Relaxed structures: P63/mmc TiSe(10-10) on P63/mmc Ru(10-10)

4 cells of TiSe(10-10) on 8 of Ru(10-10), with [1-210] along [2-42-3]; the film is strained by +1.2% and −1.3% in the plane and +0.3% along its normal. The learned potential PET-MAD placed the film on the substrate, for up to three pairs of terminations. DFT then relaxed up to 6 Å on each side of the interface, with the rest of the substrate held and the rest of the film rigid, and the same atoms of each slab alone.

The interface (80 Ru, 32 Se and 32 Ti atoms), relaxed in r2SCAN+rVV10:
144
Lattice="5.3983 4.2669 0 -10.7966 8.5338 0 0 0 35.84" pbc="T T F"
Ru -2.698 3.196 6.625
Ru 0.001 3.196 6.625
Ru 2.7 3.196 6.625
Ru -8.096 7.463 6.625
Ru -5.397 7.463 6.625
Ru -2.698 7.463 6.625
Ru 0.001 7.463 6.625
Ru -5.397 11.73 6.625
Ru -4.047 5.33 7.286
Ru -1.348 5.33 7.286
Ru 1.352 5.33 7.286
Ru 4.051 5.33 7.286
Ru -9.445 9.597 7.286
Ru -6.746 9.597 7.286
Ru -4.047 9.597 7.286
Ru -1.348 9.597 7.286
Ru -1.35 3.199 8.81
Ru 1.349 3.199 8.81
Ru 4.048 3.199 8.81
Ru -6.749 7.466 8.81
Ru -4.049 7.466 8.81
Ru -1.35 7.466 8.81
Ru 1.349 7.466 8.81
Ru -4.05 11.732 8.81
Ru 0 1.065 9.579
Ru -5.399 5.332 9.579
Ru -2.699 5.332 9.579
Ru 0 5.332 9.579
Ru 2.699 5.332 9.579
Ru -8.098 9.598 9.579
Ru -5.399 9.598 9.579
Ru -2.699 9.598 9.579
Ru -2.7 3.2 11.164
Ru -0.001 3.2 11.164
Ru 2.698 3.2 11.164
Ru -8.098 7.466 11.164
Ru -5.399 7.466 11.164
Ru -2.7 7.466 11.164
Ru -0.001 7.466 11.164
Ru -5.399 11.733 11.164
Ru -1.346 5.34 11.91
Ru 4.044 5.32 11.929
Ru -6.745 9.607 11.936
Ru -4.05 9.6 11.946
Ru -1.351 9.599 11.913
Ru -4.05 5.337 11.963
Ru 1.348 5.333 11.951
Ru -9.447 9.598 11.952
Ru -1.342 3.2 13.443
Ru 1.36 3.205 13.511
Ru 4.048 3.199 13.533
Ru -6.727 7.462 13.483
Ru -4.064 7.467 13.531
Ru -1.337 7.473 13.473
Ru 1.343 7.464 13.518
Ru -4.07 11.725 13.51
Ru 0.011 1.075 14.25
Ru -2.675 5.347 14.247
Ru -0.018 5.336 14.241
Ru -8.116 9.593 14.245
Ru -2.686 9.595 14.215
Ru -5.418 5.317 14.285
Ru 2.696 5.335 14.293
Ru -5.411 9.599 14.281
Ru -2.689 3.209 15.73
Ru -0.022 3.242 15.749
Ru 2.711 3.195 15.832
Ru -8.063 7.407 15.762
Ru -5.418 7.466 15.816
Ru -2.666 7.491 15.761
Ru -5.427 11.763 15.825
Ru -0.032 7.433 15.858
Ru -4.039 5.348 16.481
Ru -1.397 1.151 16.639
Ru 1.375 5.293 16.617
Ru -9.446 9.591 16.578
Ru -6.729 9.551 16.591
Ru -4.074 9.607 16.594
Ru -1.412 9.623 16.781
Ru -1.347 5.204 16.852
Ti -3.333 3.197 18.021
Ti 0.165 3.095 18.141
Ti -8.116 7.507 18.153
Ti -3.223 7.933 18.159
Se -0.584 7.252 18.326
Se 2.688 2.135 18.388
Se -5.297 12.652 18.357
Ti 2.969 4.679 18.729
Ti -5.534 10.077 18.67
Se -3.885 5.598 18.83
Ti -6.31 5.419 19.194
Ti -1.498 5.134 19.373
Se -1.827 2.628 20.133
Se -6.125 7.931 20.094
Se -3.272 9.927 20.133
Se 0.87 4.629 20.265
Se -6.628 11.643 21.24
Se 0.185 8.335 21.303
Se -9.323 9.468 21.287
Se -2.58 6.433 21.387
Ti -0.862 1.197 22.318
Ti 1.836 3.328 22.323
Ti -2.76 4.039 22.268
Ti -0.308 5.913 22.303
Ti -5.094 6.422 22.279
Ti -2.054 8.843 22.321
Ti -6.935 9.28 22.278
Ti -4.327 11.326 22.328
Se 2.154 5.789 23.245
Se -4.57 8.913 23.23
Se -0.512 3.576 23.274
Se -7.343 6.904 23.261
Se -3.909 5.228 24.277
Se -1.21 7.362 24.277
Se -10.657 8.429 24.277
Se -7.958 10.562 24.277
Ti 0.5 2.258 25.285
Ti 3.199 4.391 25.285
Ti -1.57 4.997 25.286
Ti -6.248 5.458 25.285
Ti 1.129 7.13 25.286
Ti -3.548 7.591 25.285
Ti -8.318 8.197 25.286
Ti -5.619 10.33 25.286
Se -1.887 2.56 26.079
Se 0.812 4.694 26.079
Se -5.936 7.894 26.079
Se -3.237 10.027 26.079
Se -5.253 4.168 27.409
Se -2.553 6.301 27.409
Se -9.301 9.502 27.409
Se -6.602 11.635 27.409
Ti -0.985 1.391 28.003
Ti 1.714 3.525 28.003
Ti -2.766 3.744 28.004
Ti -0.067 5.877 28.004
Ti -5.034 6.725 28.003
Ti -2.335 8.858 28.003
Ti -6.814 9.078 28.004
Ti -4.115 11.211 28.004
Se -0.527 3.635 29.285
Se 2.172 5.768 29.285
Se -7.275 6.835 29.285
Se -4.576 8.968 29.285

The strained slab of P63/mmc TiSe(10-10) alone (32 Se and 32 Ti atoms), relaxed in r2SCAN+rVV10:
64
Lattice="5.3983 4.2669 0 -10.7966 8.5338 0 0 0 25.6" pbc="T T F"
Se -3.953 5.198 7.292
Se -1.254 7.332 7.292
Se -8.002 10.532 7.292
Se -5.303 12.665 7.292
Ti 0.531 2.143 8.548
Ti 3.231 4.276 8.548
Ti -1.689 5.055 8.548
Ti -6.216 5.343 8.548
Ti 1.01 7.188 8.548
Ti -3.517 7.476 8.548
Ti -8.437 8.255 8.548
Ti -5.738 10.388 8.548
Se -1.929 2.531 9.105
Se 0.77 4.665 9.105
Se -5.978 7.865 9.105
Se -3.279 9.998 9.105
Se -2.61 6.261 10.448
Se 0.089 8.394 10.448
Se -9.358 9.461 10.448
Se -6.659 11.595 10.448
Ti -0.952 1.223 11.175
Ti 1.747 3.357 11.175
Ti -2.919 3.83 11.173
Ti -0.22 5.963 11.173
Ti -5.001 6.557 11.175
Ti -2.302 8.69 11.175
Ti -6.967 9.164 11.173
Ti -4.268 11.297 11.173
Se -0.586 3.594 12.245
Se 2.113 5.728 12.245
Se -7.334 6.794 12.245
Se -4.635 8.928 12.245
Se -3.957 5.196 13.306
Se -1.258 7.33 13.306
Se -8.005 10.53 13.306
Se -5.306 12.663 13.306
Ti 0.453 2.225 14.314
Ti 3.152 4.359 14.314
Ti -1.618 4.964 14.316
Ti -6.295 5.426 14.314
Ti 1.081 7.098 14.316
Ti -3.596 7.559 14.314
Ti -8.366 8.165 14.316
Ti -5.666 10.298 14.316
Se -1.935 2.528 15.109
Se 0.764 4.661 15.109
Se -5.984 7.862 15.109
Se -3.284 9.995 15.109
Se -2.601 6.269 16.439
Se 0.098 8.403 16.439
Se -9.349 9.47 16.439
Se -6.65 11.603 16.439
Ti -1.033 1.359 17.033
Ti 1.667 3.493 17.033
Ti -2.813 3.712 17.034
Ti -0.114 5.845 17.034
Ti -5.081 6.693 17.033
Ti -2.382 8.826 17.033
Ti -6.862 9.045 17.034
Ti -4.163 11.179 17.034
Se -0.575 3.603 18.314
Se 2.124 5.736 18.314
Se -7.323 6.803 18.314
Se -4.624 8.936 18.314
